Relaxed structures from a DFT study of the aqueous cleavage of the Si-Br bond of Si(SiH3)3-Br (a cluster model of silicon after a halogen's etch) by water; 3 further explicit waters

They can include metastable forms and fragments. Learned potentials proposed many of the starting structures.

The reactants' complex (1 Br, 17 H, 4 O and 4 Si atoms, singlet), relaxed in B3LYP-D4 in a continuum of water:
26
pbc="F F F"
Si 1.905 1.393 1.941
Si -0.406 1.02 1.762
Si -1.582 2.508 0.376
Si -1.039 -1.23 1.575
Br -1.243 1.474 3.91
O 2.118 -1.585 -1.112
O 0.093 -2.831 -2.482
O 0.582 0.618 -0.802
O -1.371 -0.5 -2.41
H 2.65 0.164 1.563
H 2.321 2.503 1.046
H 2.264 1.75 3.338
H -2.5 1.752 -0.514
H -0.643 3.299 -0.46
H -2.389 3.444 1.201
H -0.572 -1.866 0.322
H -0.476 -1.974 2.733
H -2.522 -1.312 1.638
H 1.449 -2.129 -1.6
H 2.253 -2.043 -0.269
H -0.504 -2.042 -2.518
H 0.299 -3.038 -3.406
H 1.037 1.359 -1.23
H 1.205 -0.155 -0.881
H -0.74 -0.016 -1.824
H -2.19 -0.563 -1.896

The products' complex (1 Br, 17 H, 4 O and 4 Si atoms, singlet), relaxed in B3LYP-D4 in a continuum of water:
26
pbc="F F F"
Si -3.291 -0.028 -1.2
Si -0.992 -0.264 -0.756
Si -0.687 -1.35 1.312
Si 0.034 -1.506 -2.464
Br -1.637 3.133 1.362
O 3.332 -0.857 0.169
O 1.223 2.03 2.577
O -0.221 1.244 -0.759
O 2.155 1.43 0.275
H -3.831 -1.351 -1.618
H -4.045 0.43 -0.005
H -3.507 0.944 -2.304
H -1.295 -0.575 2.425
H -1.339 -2.687 1.254
H 0.757 -1.546 1.61
H -0.538 -2.878 -2.476
H 1.501 -1.604 -2.234
H -0.195 -0.878 -3.792
H 3.188 -1.24 -0.713
H 2.897 -1.475 0.778
H 1.07 1.255 3.141
H 0.322 2.356 2.331
H 1.282 1.344 -0.236
H -0.66 1.923 -0.172
H 1.859 1.633 1.243
H 2.619 0.516 0.25

An intermediate (1 Br, 17 H, 4 O and 4 Si atoms, singlet), relaxed in B3LYP-D4 in a continuum of water:
26
pbc="F F F"
Si -1.078 1.68 -0.881
Si -0.189 -0.448 -1.291
Si -1.688 -2.233 -1.468
Si 1.808 -0.558 -2.503
Br -1.225 0.108 -3.891
O 0.254 1.509 3.223
O 2.212 0.74 1.426
O -1.131 -0.727 2.353
O 0.501 -0.864 0.378
H -0.842 2.076 0.539
H -0.434 2.707 -1.739
H -2.545 1.706 -1.109
H -3.081 -1.749 -1.639
H -1.33 -3.116 -2.606
H -1.649 -3.062 -0.227
H 2.096 0.732 -3.178
H 2.95 -0.85 -1.587
H 1.756 -1.643 -3.515
H 0.487 1.643 4.156
H -0.219 2.316 2.96
H 1.604 1.141 2.093
H 2.468 1.467 0.837
H -1.082 -1.459 2.988
H -0.713 0.045 2.802
H -0.173 -0.909 1.151
H 1.245 -0.251 0.728

A reactant or product on its own (10 H, 1 O and 4 Si atoms, singlet), relaxed in B3LYP-D4 in a continuum of water:
15
pbc="F F F"
O 1.769 0.957 -0.796
Si 0.4 0.199 -0.18
Si 0.738 -2.098 -0.523
Si 0.139 0.63 2.121
Si -1.545 0.896 -1.312
H 1.812 1.925 -0.749
H 1.955 -2.57 0.191
H -0.44 -2.839 0.001
H 0.89 -2.403 -1.97
H 1.317 0.153 2.893
H -0.026 2.088 2.373
H -1.073 -0.075 2.619
H -1.761 2.358 -1.143
H -2.724 0.178 -0.758
H -1.449 0.602 -2.767
